Relaxed structures from a DFT study of interstitial H near the interface of SiO2 on Si(110)

They can include metastable forms and reference structures, such as a clean host or a free molecule. Learned potentials proposed many of the starting structures, and made any amorphous part.

A periodic cell (H7O73Si152, charge +1), relaxed in r2SCAN:
232
Lattice="10.8886 0 0 0 11.5491 0 -0.1241 0.8352 31.0585" pbc="T T T"
Si 1.566 0.35 0.549
Si 1.527 4.109 0.513
Si 7.942 2.178 0.607
Si 2.896 6.04 0.645
Si 7.977 6.089 0.621
Si 1.486 7.897 0.611
Si 2.946 2.237 0.733
Si 2.752 9.881 0.667
Si 8.048 9.943 0.741
Si 6.634 0.244 0.838
Si 6.684 4.147 0.837
Si 6.694 8.031 0.844
Si 9.785 9.917 2.309
Si 0.107 0.374 2.445
Si 9.509 2.211 2.418
Si 0.042 4.125 2.427
Si 9.523 6.046 2.437
Si 0.081 7.905 2.517
Si 4.068 6.048 2.688
Si 3.989 9.894 2.678
Si 5.338 0.26 2.76
Si 4.049 2.223 2.782
Si 5.409 4.13 2.772
Si 5.377 8.006 2.758
H 9.037 9.981 3.701
Si 1.302 0.285 4.511
Si 8.204 2.209 4.453
Si 1.284 4.135 4.475
Si 8.208 6.039 4.461
Si 1.309 7.978 4.542
Si 6.76 0.342 4.603
Si 2.638 2.218 4.619
Si 6.835 4.127 4.593
Si 2.657 6.048 4.557
Si 6.772 7.911 4.615
Si 2.647 9.906 4.576
Si 7.946 9.905 4.891
Si 9.493 2.208 6.433
Si 10.852 4.132 6.433
Si 9.491 6.05 6.444
Si 5.392 0.295 6.522
Si 10.852 0.293 6.459
Si 4.037 2.225 6.51
Si 5.436 4.128 6.496
Si 4.039 6.034 6.475
Si 5.393 7.963 6.529
Si 10.852 7.961 6.48
Si 4.043 9.904 6.482
Si 9.523 9.903 6.596
Si 1.337 0.278 8.389
Si 6.763 0.286 8.431
Si 2.688 2.21 8.428
Si 8.13 2.206 8.369
Si 1.321 4.128 8.373
Si 6.768 4.128 8.425
Si 2.693 6.044 8.405
Si 8.126 6.053 8.376
Si 1.339 7.973 8.403
Si 6.759 7.969 8.445
Si 2.696 9.901 8.418
Si 8.109 9.901 8.472
Si -0.03 0.277 10.317
Si 5.403 0.278 10.349
Si 4.045 2.204 10.349
Si 9.495 2.2 10.292
Si -0.04 4.13 10.298
Si 5.409 4.127 10.346
Si 4.048 6.05 10.332
Si 9.492 6.057 10.297
Si -0.023 7.973 10.334
Si 5.406 7.975 10.372
Si 4.048 9.9 10.355
Si 9.507 9.897 10.358
Si 8.132 2.197 12.216
Si 1.32 4.134 12.225
Si 2.688 6.053 12.249
Si 8.136 6.056 12.223
Si 2.67 2.202 12.256
Si 6.779 4.128 12.258
Si 1.329 7.978 12.275
Si 6.776 7.985 12.295
Si 2.689 9.902 12.286
Si 8.146 9.898 12.27
Si 1.323 11.818 12.253
Si 6.779 11.814 12.255
Si 4.062 2.185 14.148
Si 9.513 2.194 14.115
Si -0.035 4.125 14.146
Si 9.493 6.061 14.14
Si 5.405 4.114 14.174
Si 4.076 6.068 14.152
Si -0.028 7.977 14.211
Si 5.407 7.995 14.226
Si 4.03 9.905 14.238
Si 9.494 9.893 14.198
Si -0.03 11.818 14.183
Si 5.409 11.824 14.168
Si 8.202 2.201 16.046
Si 1.451 4.107 15.977
Si 2.708 6.066 16.047
Si 8.067 6.053 16.004
Si 2.763 2.166 16.09
Si 6.777 4.096 16.081
Si 8.071 9.907 16.075
Si 1.317 11.85 16.125
Si 6.777 11.856 16.076
Si 1.296 7.968 16.175
Si 6.701 7.989 16.204
Si 2.663 9.9 16.19
Si 9.496 5.943 17.825
Si 9.626 2.33 17.948
Si 0.166 4.194 17.879
Si 4.111 2.182 18.036
Si 5.444 4.112 18.039
Si 4.021 5.988 17.986
Si 10.68 7.962 18.026
Si 9.415 9.958 17.974
Si 5.45 11.799 18.019
Si -0.056 11.821 18.062
Si 5.28 7.939 18.166
Si 3.988 9.973 18.173
O 8.571 2.765 19.142
O 8.574 5.523 19.134
H 3.201 2.187 19.221
O 0.994 4.338 19.313
O 3.078 5.958 19.332
O 6.431 11.709 19.339
O 6.357 4.14 19.42
O 8.527 10.076 19.362
O 0.857 11.607 19.417
O 6.1 7.671 19.59
O 3.123 10.277 19.555
Si 7.946 4.147 19.725
Si 1.895 5.334 20.23
Si 0.275 7.925 20.316
Si 7.432 10.845 20.264
Si 1.766 10.66 20.372
O 1.02 6.562 20.813
O 1.053 9.27 20.783
H 9.833 7.951 20.95
Si 6.107 8.184 21.118
O 6.655 9.707 21.113
O 8.304 4.134 21.274
O 8.107 11.888 21.296
O 2.505 4.512 21.467
O 1.975 11.466 21.744
O 4.619 8.217 21.775
O 6.978 7.202 22.09
O 3.13 2.104 22.38
O 4.97 4 22.361
Si 3.377 3.696 22.526
Si 8.753 4.613 22.729
Si 7.721 0.847 22.783
O 6.632 2.032 22.771
O 9.202 6.177 22.802
Si 2.11 0.985 22.947
O 9.997 3.736 23.241
Si 8.104 7.278 23.271
O 0.736 1.701 23.418
Si 6.108 3.429 23.378
Si 4.441 8.341 23.38
O 8.415 8.873 23.436
O 9.054 1.29 23.554
O 7.395 4.388 23.607
O 7.029 11.185 23.566
O 3.188 9.269 23.757
Si 10.238 2.301 23.954
O 4.14 6.864 23.996
O 5.811 8.946 24.016
O 2.957 4.061 24.06
Si 7.225 9.725 24.179
O 2.701 11.778 24.257
H 0.37 9.22 24.515
O 0.779 10.081 24.621
Si 2.381 10.265 24.748
O 5.371 3.278 24.825
O 7.831 6.858 24.836
Si 3.927 3.807 25.341
Si 3.634 6.699 25.528
O 10.156 2.538 25.565
O 2.029 6.958 25.624
O 7.58 9.929 25.745
O 10.309 7.162 25.886
O 9.092 4.888 26.113
O 4.032 5.239 26.102
Si 8.83 6.484 26.055
H 6.65 0.726 26.233
O 3.3 2.691 26.312
O 2.857 10.016 26.286
O 4.389 7.851 26.365
Si 9.485 3.443 26.722
Si 0.823 7.037 26.691
Si 6.755 10.911 26.749
O 5.298 10.294 26.982
Si 4.07 9.278 27.056
O 8.148 2.802 27.39
O 8.175 7.043 27.422
O 1.395 1.31 27.551
Si 2.667 2.287 27.723
O 0.891 5.761 27.658
O 1.023 8.303 27.665
O 10.487 3.584 27.994
O 7.481 10.917 28.197
O 9.881 12.043 28.314
O 2.186 3.628 28.506
O 9.69 9.439 28.471
O 3.737 1.489 28.647
Si 0.805 4.466 28.591
O 3.853 8.887 28.623
Si 7.471 3.357 28.75
O 7.39 4.956 28.71
Si 0.556 12.13 28.715
O 5.953 2.828 28.834
Si 7.442 6.555 28.764
O 5.939 7.158 28.847
Si 0.363 9.187 28.82
Si 8.937 10.827 28.829
O 1.12 10.62 28.907
Si 4.773 7.987 29.607
Si 4.823 2.072 29.686
O 0.683 1.342 30.148
O 8.316 2.915 30.081
O 0.56 4.875 30.144
O 8.316 6.987 30.08
O 0.476 8.517 30.292
O 3.801 6.961 30.41
O 8.837 10.909 30.442
O 5.523 0.908 30.567
O 5.507 8.99 30.647
H 3.587 10.708 30.6
O 4.06 3.087 30.696
H 5.608 5.049 30.761

A periodic cell (H7O73Si152, net moment 1 μB), relaxed in r2SCAN:
232
Lattice="10.8886 0 0 0 11.5491 0 -0.1241 0.8352 31.0585" pbc="T T T"
Si 8.062 2.117 0.319
H 9.546 2.188 0.535
Si 1.485 4.09 0.523
Si 1.481 0.326 0.604
Si 7.981 6.051 0.613
Si 2.897 2.212 0.736
Si 2.864 6.028 0.689
Si 1.461 7.901 0.684
Si 2.73 9.886 0.717
Si 6.709 0.231 0.759
Si 6.807 4.053 0.847
Si 8.077 9.889 0.803
Si 6.695 8.001 0.866
Si 9.531 6.046 2.449
Si 0.032 0.288 2.535
Si 0.046 4.126 2.478
Si 0.012 7.962 2.559
Si 9.543 9.906 2.634
Si 5.408 0.259 2.704
Si 4.113 5.991 2.687
Si 4.039 9.888 2.684
Si 4.069 2.189 2.756
Si 9.586 2.204 2.752
Si 5.467 4.066 2.753
Si 5.398 7.967 2.786
Si 1.329 0.262 4.532
Si 1.322 4.123 4.501
Si 8.202 6.035 4.465
Si 1.339 7.955 4.528
Si 6.82 0.257 4.582
Si 2.668 2.193 4.609
Si 8.175 2.187 4.618
Si 6.84 4.117 4.624
Si 2.7 6.028 4.562
Si 6.838 7.959 4.615
Si 2.684 9.888 4.586
Si 8.191 9.891 4.572
Si 9.517 6.041 6.435
Si -0.01 0.259 6.48
Si 5.434 0.263 6.49
Si 4.071 2.194 6.501
Si 9.528 2.183 6.529
Si -0.017 4.117 6.451
Si 5.44 4.119 6.513
Si 4.073 6.04 6.485
Si -0.004 7.957 6.472
Si 5.446 7.96 6.516
Si 4.074 9.883 6.495
Si 9.525 9.883 6.503
Si 1.359 0.26 8.404
Si 6.788 0.261 8.419
Si 2.713 2.191 8.419
Si 8.148 2.188 8.431
Si 1.351 4.117 8.382
Si 6.792 4.116 8.432
Si 2.715 6.04 8.408
Si 8.152 6.042 8.373
Si 1.353 7.961 8.406
Si 6.789 7.963 8.443
Si 2.719 9.883 8.427
Si 8.151 9.886 8.418
Si 4.066 2.189 10.344
Si 9.516 2.187 10.337
Si -0.018 4.118 10.307
Si 5.426 4.117 10.349
Si 4.068 6.042 10.337
Si 9.511 6.043 10.3
Si -0.009 7.964 10.336
Si 9.518 9.886 10.334
Si -0.012 11.81 10.329
Si 5.425 11.81 10.341
Si 5.432 7.965 10.371
Si 4.067 9.884 10.364
Si 8.145 2.185 12.248
Si 1.338 4.122 12.235
Si 8.151 6.045 12.228
Si 2.688 2.188 12.254
Si 6.791 4.117 12.264
Si 2.704 6.045 12.253
Si 1.34 7.967 12.28
Si 6.791 7.974 12.299
Si 2.705 9.888 12.295
Si 8.162 9.887 12.259
Si 1.338 11.805 12.264
Si 6.792 11.801 12.256
Si 9.521 2.182 14.146
Si 9.503 6.05 14.148
Si 4.071 2.173 14.151
Si -0.025 4.113 14.156
Si 5.412 4.104 14.176
Si 4.084 6.06 14.16
Si -0.02 7.968 14.215
Si 5.421 7.984 14.233
Si 4.04 9.894 14.248
Si 9.499 9.883 14.197
Si -0.021 11.806 14.193
Si 5.421 11.812 14.171
Si 1.453 4.097 15.99
Si 8.077 6.042 16.016
Si 2.764 2.154 16.091
Si 8.207 2.189 16.075
Si 6.784 4.086 16.081
Si 2.709 6.057 16.052
Si 8.079 9.897 16.082
Si 1.318 11.838 16.138
Si 6.779 11.843 16.087
Si 1.298 7.961 16.183
Si 6.709 7.978 16.214
Si 2.669 9.891 16.201
Si 9.501 5.93 17.843
Si 0.173 4.183 17.897
Si 4.11 2.173 18.035
Si 9.626 2.324 17.978
Si 5.443 4.102 18.026
Si 4.021 5.978 17.988
Si 10.68 7.956 18.036
Si 9.409 9.952 17.992
Si 5.449 11.79 18.031
Si -0.057 11.812 18.076
Si 5.279 7.929 18.171
Si 3.986 9.962 18.188
H 3.205 2.184 19.225
O 8.592 2.763 19.192
O 8.581 5.513 19.158
O 1.002 4.325 19.333
O 3.089 5.942 19.343
O 6.354 4.127 19.407
O 8.519 10.072 19.384
O 0.855 11.594 19.434
O 6.43 11.714 19.354
O 6.083 7.658 19.603
O 3.115 10.251 19.575
Si 7.935 4.143 19.743
Si 1.907 5.322 20.244
Si 0.275 7.907 20.322
Si 7.417 10.838 20.283
Si 1.759 10.643 20.387
O 1.033 6.554 20.823
O 1.034 9.26 20.813
H 9.833 7.921 20.96
Si 6.09 8.173 21.13
O 6.62 9.702 21.117
O 8.22 4.15 21.306
O 8.084 11.867 21.334
O 2.517 4.509 21.487
O 4.611 8.186 21.805
O 1.956 11.444 21.767
O 6.982 7.197 22.084
O 3.121 2.091 22.376
O 4.969 3.981 22.407
Si 3.374 3.681 22.552
Si 7.709 0.823 22.826
O 6.623 2.01 22.825
Si 8.719 4.599 22.754
O 9.186 6.158 22.824
Si 2.107 0.977 22.958
O 9.976 3.705 23.199
Si 8.099 7.28 23.27
O 0.728 1.686 23.428
Si 6.094 3.404 23.437
Si 4.438 8.316 23.414
O 8.416 8.878 23.419
O 9.057 1.258 23.577
O 7.02 11.165 23.617
O 7.386 4.358 23.667
O 3.201 9.271 23.776
Si 10.228 2.295 23.956
O 4.116 6.847 24.033
O 5.817 8.912 24.036
H 0.391 9.552 23.961
O 2.935 4.024 24.082
Si 7.228 9.696 24.21
O 2.697 11.765 24.262
O 0.797 9.941 24.738
O 7.798 6.888 24.83
Si 2.384 10.253 24.774
O 5.335 3.24 24.871
Si 3.884 3.766 25.384
O 10.149 2.58 25.555
Si 3.583 6.666 25.559
O 1.977 6.884 25.63
O 7.602 9.867 25.772
O 10.262 7.234 25.915
O 9.101 4.945 26.066
O 3.999 5.206 26.127
Si 8.8 6.533 26.06
O 3.227 2.65 26.334
O 2.845 10.045 26.314
O 4.305 7.829 26.406
H 6.753 12.203 26.376
Si 9.402 3.481 26.675
Si 0.777 7.036 26.699
Si 6.785 10.811 26.822
O 5.296 10.246 26.948
O 7.967 2.867 27.135
Si 4.038 9.273 27.088
O 8.103 7.064 27.412
O 1.261 1.289 27.549
O 0.754 5.74 27.65
Si 2.545 2.249 27.732
O 1.082 8.264 27.696
O 10.316 3.587 28.02
O 7.459 10.701 28.289
O 9.805 11.952 28.358
O 5.654 2.876 28.543
Si 7.195 3.357 28.474
O 2.048 3.605 28.473
O 9.721 9.339 28.494
Si 0.673 4.451 28.596
O 7.209 4.957 28.557
O 3.569 1.425 28.69
Si 7.357 6.542 28.737
O 3.831 8.931 28.66
Si 0.483 12.086 28.748
O 5.879 7.191 28.857
Si 0.4 9.139 28.851
O 1.106 10.598 28.917
Si 8.931 10.692 28.902
Si 4.727 2.084 29.611
O 7.971 2.746 29.738
Si 4.728 8.008 29.65
O 8.268 6.89 30.049
O 0.617 1.299 30.178
O 0.493 4.861 30.158
O 0.522 8.482 30.322
O 3.744 6.978 30.428
O 5.6 1.018 30.462
O 8.898 10.762 30.513
H 3.543 10.748 30.628
O 3.984 3.073 30.661
O 5.478 8.988 30.692
H 5.705 4.949 30.782

A periodic cell (H7O73Si152, charge +1), relaxed in HSE06:
232
Lattice="10.8886 0 0 0 11.5491 0 -0.1241 0.8352 31.0585" pbc="T T T"
Si 7.68 2.15 0.441
Si 1.542 4.087 0.514
Si 1.521 0.305 0.614
Si 7.981 6.072 0.626
Si 2.869 6.048 0.686
Si 1.434 7.893 0.68
Si 2.729 9.851 0.729
Si 6.561 0.128 0.808
Si 2.921 2.191 0.763
Si 8.075 9.904 0.814
Si 6.632 4.184 0.881
Si 6.689 8.016 0.874
H 8.991 2.069 1.355
Si 0.097 0.228 2.547
Si 0.112 4.176 2.469
Si 9.519 6.039 2.464
Si 0.002 7.954 2.564
Si 9.538 9.899 2.642
Si 4.067 6.028 2.714
Si 3.995 9.857 2.717
Si 5.335 0.232 2.773
Si 4.047 2.19 2.796
Si 9.758 2.205 2.801
Si 5.389 4.102 2.825
Si 5.394 7.971 2.796
Si 1.328 4.131 4.529
Si 8.203 6.037 4.478
Si 6.817 0.238 4.584
Si 1.341 0.251 4.571
Si 2.656 2.194 4.642
Si 8.155 2.185 4.552
Si 6.837 4.131 4.628
Si 2.679 6.051 4.591
Si 1.299 7.952 4.552
Si 6.834 7.956 4.621
Si 2.666 9.863 4.619
Si 8.192 9.881 4.581
Si 9.506 6.041 6.449
Si -0.022 0.254 6.489
Si 5.434 0.263 6.496
Si 4.074 2.193 6.514
Si 9.523 2.183 6.481
Si 5.44 4.116 6.52
Si 10.86 4.121 6.456
Si 4.075 6.04 6.491
Si -0.024 7.957 6.493
Si 5.448 7.957 6.522
Si 4.077 9.878 6.504
Si 9.514 9.882 6.515
Si 1.358 0.26 8.403
Si 6.784 0.26 8.419
Si 2.711 2.19 8.422
Si 8.14 2.187 8.394
Si 1.351 4.114 8.378
Si 6.788 4.115 8.434
Si 2.714 6.038 8.407
Si 8.143 6.04 8.379
Si 1.355 7.96 8.407
Si 6.787 7.961 8.448
Si 2.717 9.883 8.427
Si 8.142 9.885 8.423
Si 4.064 2.188 10.342
Si 9.517 2.185 10.302
Si -0.02 4.117 10.296
Si 5.422 4.114 10.346
Si 4.068 6.04 10.332
Si 9.514 6.043 10.293
Si -0.009 7.963 10.331
Si 9.52 9.884 10.328
Si -0.014 11.808 10.321
Si 5.421 11.811 10.337
Si 5.427 7.964 10.368
Si 4.067 9.884 10.359
Si 2.684 2.187 12.243
Si 8.145 2.184 12.215
Si 1.339 4.122 12.22
Si 6.795 4.117 12.25
Si 2.702 6.043 12.242
Si 8.152 6.045 12.214
Si 8.163 9.885 12.247
Si 1.339 11.803 12.25
Si 6.796 11.8 12.242
Si 1.343 7.967 12.268
Si 6.794 7.973 12.289
Si 2.704 9.888 12.283
Si 4.076 2.172 14.129
Si 9.527 2.181 14.109
Si -0.024 4.114 14.135
Si 4.089 6.06 14.141
Si 9.508 6.051 14.127
Si 5.413 4.104 14.155
Si -0.017 7.967 14.198
Si 5.422 7.985 14.217
Si 4.044 9.893 14.23
Si 9.504 9.881 14.18
Si -0.02 11.804 14.172
Si 5.422 11.811 14.152
Si 8.212 2.189 16.034
Si 1.466 4.096 15.957
Si 6.793 4.084 16.049
Si 8.075 6.044 15.984
Si 2.716 6.058 16.031
Si 2.774 2.153 16.065
Si 8.078 9.896 16.057
Si 1.329 11.839 16.106
Si 6.785 11.844 16.061
Si 1.302 7.959 16.161
Si 6.709 7.978 16.197
Si 2.67 9.889 16.175
Si 9.505 5.929 17.802
Si 9.64 2.325 17.93
Si 0.179 4.186 17.856
Si 4.125 2.172 18.003
Si 5.46 4.096 17.996
Si 4.035 5.968 17.964
Si 10.676 7.957 18.003
Si 9.416 9.959 17.959
Si -0.048 11.816 18.037
Si 5.454 11.785 18.003
Si 5.277 7.929 18.157
Si 3.985 9.965 18.162
O 8.606 2.757 19.14
O 8.589 5.503 19.111
H 3.219 2.188 19.188
O 1 4.331 19.291
O 3.107 5.911 19.315
O 6.428 11.698 19.326
O 6.375 4.115 19.371
O 8.537 10.095 19.351
O 0.859 11.602 19.394
O 3.115 10.269 19.541
O 6.077 7.666 19.589
Si 7.955 4.133 19.7
Si 1.909 5.317 20.206
Si 0.283 7.909 20.286
Si 1.756 10.651 20.35
Si 7.429 10.841 20.253
O 1.052 6.561 20.773
O 1.039 9.264 20.761
H 9.85 7.915 20.937
Si 6.107 8.178 21.115
O 6.657 9.696 21.092
O 8.267 4.135 21.258
O 8.081 11.877 21.306
O 2.493 4.499 21.457
O 1.929 11.444 21.739
O 4.633 8.207 21.796
O 6.989 7.204 22.079
O 3.08 2.087 22.359
O 4.942 3.956 22.363
Si 3.348 3.673 22.518
Si 8.712 4.593 22.716
Si 7.696 0.817 22.798
O 6.607 1.998 22.802
O 9.181 6.148 22.804
Si 2.071 0.97 22.933
O 9.949 3.701 23.218
Si 8.101 7.267 23.269
O 0.694 1.673 23.411
Si 6.076 3.398 23.387
Si 4.455 8.33 23.399
O 8.427 8.859 23.435
O 9.029 1.253 23.573
O 7.357 4.366 23.594
O 7.017 11.149 23.578
O 3.233 9.297 23.762
Si 10.202 2.283 23.951
O 4.109 6.869 24.019
O 5.836 8.899 24.039
H 0.389 9.587 23.952
O 2.93 4.033 24.05
Si 7.238 9.695 24.195
O 2.656 11.763 24.241
O 5.333 3.253 24.832
O 7.818 6.855 24.83
O 0.819 9.882 24.754
Si 2.392 10.249 24.762
Si 3.887 3.785 25.339
Si 3.592 6.682 25.543
O 10.133 2.548 25.558
O 1.99 6.909 25.645
O 7.609 9.905 25.753
O 10.268 7.158 25.936
O 9.053 4.891 26.105
O 4.005 5.216 26.092
Si 8.798 6.485 26.065
O 3.239 2.676 26.308
O 2.874 10.05 26.298
H 6.702 12.237 26.3
O 4.327 7.83 26.401
Si 9.449 3.451 26.707
Si 0.791 7.043 26.709
Si 6.783 10.859 26.779
O 5.319 10.25 26.961
Si 4.063 9.276 27.069
O 8.084 2.806 27.323
O 8.11 7.024 27.424
O 1.309 1.307 27.581
Si 2.591 2.273 27.713
O 0.837 5.774 27.696
O 1.034 8.297 27.69
O 10.417 3.601 28.003
O 7.479 10.821 28.241
O 9.841 12.004 28.385
O 2.126 3.62 28.488
O 9.696 9.394 28.525
O 3.645 1.45 28.635
Si 7.339 3.352 28.639
Si 0.752 4.466 28.6
O 7.229 4.942 28.643
O 3.855 8.929 28.645
O 5.844 2.778 28.762
Si 7.372 6.534 28.757
Si 0.518 12.105 28.766
O 5.894 7.175 28.879
Si 0.374 9.165 28.855
O 1.107 10.608 28.939
Si 8.926 10.765 28.894
Si 4.746 8.02 29.641
Si 4.749 2.009 29.655
O 8.158 2.91 29.99
O 8.274 6.89 30.076
O 0.654 1.304 30.206
O 0.543 4.842 30.169
O 0.494 8.498 30.324
O 3.76 7.015 30.446
O 5.487 0.848 30.51
O 8.839 10.848 30.504
O 4.024 3.004 30.708
O 5.507 8.997 30.68
H 3.55 10.684 30.651
H 5.547 5.061 30.808

A periodic cell (H7O73Si152, net moment 1 μB), relaxed in HSE06:
232
Lattice="10.8886 0 0 0 11.5491 0 -0.1241 0.8352 31.0585" pbc="T T T"
Si 7.996 2.159 0.529
Si 1.585 4.123 0.494
Si 1.581 0.283 0.592
Si 7.976 6.072 0.639
Si 2.914 6.059 0.667
Si 1.463 7.896 0.693
Si 2.787 9.841 0.705
Si 6.667 0.232 0.833
Si 2.938 2.205 0.753
Si 8.081 9.929 0.816
Si 6.722 4.113 0.871
Si 6.713 8.033 0.872
Si 9.796 2.203 2.011
Si 0.115 4.166 2.382
Si 0.1 0.258 2.453
Si 9.532 6.036 2.45
Si 0.002 7.962 2.562
Si 9.557 9.921 2.623
Si 4.09 6.025 2.706
Si 4.018 9.883 2.712
Si 5.365 0.259 2.761
Si 4.06 2.204 2.79
Si 5.425 4.1 2.795
Si 5.396 7.984 2.785
H 8.795 2.229 3.394
Si 1.295 0.289 4.517
Si 1.285 4.118 4.476
Si 8.198 6.03 4.469
Si 1.303 7.962 4.538
Si 6.751 0.215 4.639
Si 2.642 2.206 4.621
Si 2.656 6.037 4.561
Si 6.838 7.962 4.609
Si 2.638 9.899 4.59
Si 8.189 9.899 4.565
Si 6.773 4.164 4.673
Si 7.969 2.184 4.815
Si 10.845 4.123 6.434
Si 9.494 6.046 6.441
Si 5.373 0.247 6.525
Si 10.851 0.266 6.467
Si 4.043 2.201 6.508
Si 9.507 2.19 6.545
Si 5.379 4.148 6.542
Si 4.019 6.06 6.491
Si 5.417 7.966 6.5
Si 10.854 7.963 6.479
Si 4.02 9.875 6.505
Si 9.503 9.89 6.502
Si 1.331 0.265 8.393
Si 6.761 0.265 8.422
Si 2.683 2.195 8.417
Si 8.12 2.194 8.431
Si 1.323 4.12 8.367
Si 6.764 4.123 8.433
Si 8.121 6.047 8.368
Si 2.673 6.052 8.413
Si 1.312 7.966 8.416
Si 6.759 7.968 8.429
Si 2.677 9.879 8.433
Si 8.121 9.89 8.41
Si 4.043 2.193 10.335
Si 9.489 2.191 10.333
Si 5.402 4.12 10.345
Si 10.844 4.122 10.29
Si 4.045 6.046 10.327
Si 9.483 6.046 10.289
Si 10.844 7.967 10.336
Si 9.49 9.891 10.323
Si -0.04 11.815 10.315
Si 5.401 11.813 10.339
Si 5.407 7.969 10.358
Si 4.043 9.888 10.354
Si 2.664 2.191 12.237
Si 8.122 2.188 12.239
Si 1.318 4.127 12.213
Si 2.683 6.049 12.24
Si 8.128 6.047 12.212
Si 8.14 9.891 12.245
Si 1.318 11.807 12.242
Si 6.772 11.804 12.247
Si 6.771 4.12 12.253
Si 1.321 7.971 12.265
Si 6.772 7.977 12.282
Si 2.685 9.891 12.28
Si 4.055 2.176 14.126
Si 9.511 2.185 14.122
Si -0.039 4.118 14.133
Si 4.069 6.065 14.141
Si 9.489 6.054 14.123
Si 5.392 4.108 14.158
Si -0.034 7.969 14.197
Si 5.405 7.988 14.213
Si 4.025 9.895 14.227
Si 9.487 9.883 14.174
Si -0.036 11.808 14.168
Si 5.402 11.814 14.155
Si 8.199 2.193 16.043
Si 1.45 4.1 15.959
Si 8.062 6.046 15.983
Si 2.702 6.062 16.035
Si 2.758 2.157 16.064
Si 6.777 4.087 16.051
Si 8.066 9.899 16.053
Si 1.315 11.84 16.102
Si 6.774 11.848 16.059
Si 1.284 7.96 16.161
Si 6.696 7.981 16.192
Si 2.655 9.889 16.172
Si 9.491 5.93 17.802
Si 9.628 2.326 17.934
Si 0.168 4.189 17.861
Si 4.112 2.172 18
Si 5.447 4.098 17.998
Si 4.024 5.972 17.966
Si 10.662 7.956 18.006
Si 9.406 9.961 17.954
Si -0.056 11.817 18.034
Si 5.446 11.788 17.997
Si 5.272 7.931 18.154
Si 3.979 9.967 18.151
O 8.596 2.756 19.147
O 8.573 5.504 19.109
H 3.211 2.185 19.189
O 0.992 4.334 19.295
O 3.097 5.917 19.32
O 8.527 10.101 19.345
O 6.411 11.697 19.326
O 6.362 4.112 19.375
O 0.854 11.605 19.388
O 3.12 10.282 19.533
O 6.078 7.672 19.585
Si 7.943 4.133 19.701
Si 1.9 5.321 20.212
Si 7.422 10.847 20.25
Si 0.279 7.917 20.289
Si 1.76 10.658 20.342
O 1.054 9.265 20.74
O 1.039 6.563 20.777
H 9.849 7.937 20.945
Si 6.109 8.18 21.112
O 6.66 9.698 21.093
O 8.264 4.139 21.257
O 8.074 11.891 21.294
O 2.49 4.508 21.464
O 1.95 11.459 21.72
O 4.633 8.214 21.787
O 6.987 7.203 22.079
O 3.087 2.095 22.356
O 4.945 3.968 22.36
Si 3.351 3.679 22.522
Si 8.72 4.599 22.712
Si 7.7 0.83 22.788
O 6.611 2.012 22.796
O 9.187 6.155 22.789
Si 2.077 0.973 22.925
O 9.957 3.708 23.21
Si 8.108 7.271 23.264
O 0.703 1.684 23.398
Si 6.082 3.413 23.383
Si 4.459 8.336 23.392
O 8.427 8.863 23.42
O 9.034 1.268 23.558
O 7.364 4.38 23.591
O 7.02 11.159 23.564
O 3.227 9.288 23.761
Si 10.212 2.288 23.944
O 4.127 6.868 24.004
O 5.84 8.912 24.024
O 2.937 4.035 24.056
Si 7.244 9.705 24.18
O 2.676 11.775 24.233
H 0.391 9.188 24.635
O 0.802 10.052 24.611
Si 2.396 10.264 24.747
O 5.347 3.273 24.828
O 7.852 6.861 24.831
Si 3.899 3.791 25.345
O 10.145 2.55 25.548
Si 3.619 6.698 25.534
O 2.018 6.965 25.63
O 7.628 9.913 25.733
O 10.312 7.186 25.911
O 9.116 4.906 26.1
O 4.003 5.229 26.089
Si 8.838 6.496 26.065
H 6.75 0.707 26.28
O 3.276 2.672 26.312
O 2.883 10.025 26.278
O 4.375 7.842 26.373
Si 9.475 3.454 26.71
Si 0.825 7.026 26.712
Si 6.813 10.878 26.762
O 5.335 10.287 26.911
Si 4.1 9.288 27.047
O 8.107 2.83 27.322
O 8.169 7.038 27.427
O 1.377 1.277 27.57
O 0.888 5.721 27.628
Si 2.649 2.254 27.726
O 1.043 8.262 27.714
O 10.461 3.582 27.993
O 7.51 10.826 28.218
O 9.885 11.992 28.367
O 2.166 3.599 28.49
O 9.716 9.394 28.523
O 3.721 1.458 28.645
Si 0.796 4.447 28.589
O 3.908 8.94 28.617
Si 7.396 3.363 28.675
O 7.319 4.959 28.654
O 5.88 2.835 28.757
Si 7.423 6.55 28.766
O 5.935 7.178 28.845
Si 0.564 12.087 28.751
Si 0.389 9.153 28.871
O 1.143 10.584 28.917
Si 8.951 10.772 28.892
Si 4.802 8.034 29.622
Si 4.811 2.059 29.674
O 8.238 2.89 29.977
O 0.595 4.883 30.133
O 8.297 6.937 30.088
O 0.715 1.287 30.179
O 0.507 8.501 30.34
O 3.81 7.046 30.432
O 5.573 0.932 30.542
O 8.845 10.856 30.494
O 5.571 9.017 30.641
H 3.63 10.625 30.647
O 4.037 3.046 30.694
H 5.624 5.013 30.81
